Relaxed structures: Im-3m Nb(100) on Fm-3m TiN(100)

4 cells of Nb(100) on 5 of TiN(100), with [010] along [01-3]; the film is strained by +1.6% and +1.6% in the plane and −1.7% along its normal. The learned potential PET-MAD placed the film on the substrate, for up to three pairs of terminations. DFT then relaxed up to 6 Å on each side of the interface, with the rest of the substrate held and the rest of the film rigid, and the same atoms of each slab alone.

The interface (N30Nb28Ti30), relaxed in r2SCAN+rVV10:
88
Lattice="2.9929 5.9858 0 -5.9858 2.9929 0 0 0 35.84" pbc="T T F"
N -5.984 2.993 6.73
N -2.991 2.993 6.73
N 0.001 2.993 6.73
N -2.991 5.985 6.73
N 0.001 5.985 6.73
Ti -1.496 1.494 6.912
Ti -4.489 4.487 6.912
Ti -1.496 4.487 6.912
Ti 1.497 4.487 6.912
Ti -1.496 7.48 6.912
N -1.497 1.495 8.893
Ti -2.995 2.991 8.913
Ti -0.002 2.991 8.913
N -4.49 4.488 8.893
N -1.497 4.488 8.893
N 1.496 4.488 8.893
Ti -2.995 5.984 8.913
Ti -0.002 5.984 8.913
Ti 2.991 5.984 8.913
N -1.497 7.481 8.893
Ti -1.499 1.496 10.993
N -2.993 2.992 11.023
N 0 2.992 11.023
Ti -4.492 4.489 10.993
Ti -1.499 4.489 10.993
Ti 1.494 4.489 10.993
N -2.993 5.984 11.023
N 0 5.985 11.023
N 2.992 5.984 11.023
Ti -1.499 7.482 10.993
N -1.498 1.496 13.122
Ti -5.982 2.994 13.118
Ti -2.994 2.992 13.122
Ti -0.006 2.991 13.118
N -4.49 4.489 13.121
N -1.499 4.488 13.122
N 1.495 4.489 13.088
Ti -2.993 5.981 13.119
Ti -0.003 5.99 13.118
N -1.497 7.482 13.121
N -0.002 0.006 15.219
N -0.002 2.987 15.219
Ti 1.495 4.489 15.201
N -2.988 5.986 15.219
N -0.008 5.985 15.219
Ti -1.516 1.499 15.262
N -2.995 2.993 15.272
Ti -4.473 4.487 15.262
Ti -1.502 4.471 15.262
Ti -1.495 7.5 15.262
N 1.495 4.489 17.247
Ti -0.046 0.027 17.269
Ti 0.042 2.965 17.269
Ti -0.029 5.941 17.269
Ti -2.967 6.03 17.269
N -1.526 1.461 17.385
Ti -2.995 2.993 17.405
N -4.463 4.525 17.385
N -1.462 4.462 17.385
N -1.534 7.51 17.385
Nb -1.812 0.925 19.506
Nb -0.926 4.176 19.506
Nb -4.177 5.062 19.506
Nb -2.07 7.797 19.506
Nb -2.994 2.995 21.048
Nb 1.495 4.491 21.18
Nb -0.001 1.499 21.262
Nb -1.498 5.987 21.262
Nb -0.757 3.788 22.822
Nb -3.785 5.232 22.822
Nb 0.792 6.746 22.822
Nb -2.236 8.19 22.823
Nb 0.001 1.501 24.415
Nb -2.992 2.998 24.415
Nb 1.498 4.494 24.415
Nb -1.495 5.991 24.415
Nb -0.745 3.747 26.052
Nb -3.738 5.243 26.052
Nb 0.751 6.74 26.052
Nb -2.242 8.236 26.052
Nb -0.001 1.498 27.697
Nb -2.994 2.995 27.697
Nb 1.496 4.491 27.697
Nb -1.497 5.988 27.697
Nb -0.751 3.737 29.122
Nb -3.744 5.233 29.122
Nb 0.745 6.73 29.122
Nb -2.248 8.226 29.122

The strained slab of Im-3m Nb(100) alone (Nb28), relaxed in r2SCAN+rVV10:
28
Lattice="2.9929 5.9858 0 -5.9858 2.9929 0 0 0 23.04" pbc="T T F"
Nb -0.752 3.743 6.854
Nb -3.745 5.239 6.854
Nb 0.745 6.736 6.854
Nb -2.248 8.232 6.854
Nb -0.003 1.502 8.243
Nb -2.995 2.998 8.243
Nb 1.494 4.495 8.243
Nb -1.499 5.991 8.243
Nb -0.749 3.749 9.892
Nb -3.742 5.245 9.892
Nb 0.747 6.742 9.892
Nb -2.246 8.238 9.892
Nb 0.001 1.506 11.516
Nb -2.992 3.002 11.516
Nb 1.497 4.499 11.516
Nb -1.496 5.995 11.516
Nb -0.746 3.752 13.153
Nb -3.739 5.248 13.153
Nb 0.751 6.745 13.153
Nb -2.242 8.241 13.153
Nb -0.001 1.503 14.798
Nb -2.994 2.999 14.798
Nb 1.495 4.496 14.798
Nb -1.497 5.992 14.798
Nb -0.752 3.742 16.223
Nb -3.745 5.238 16.223
Nb 0.745 6.735 16.223
Nb -2.248 8.231 16.223
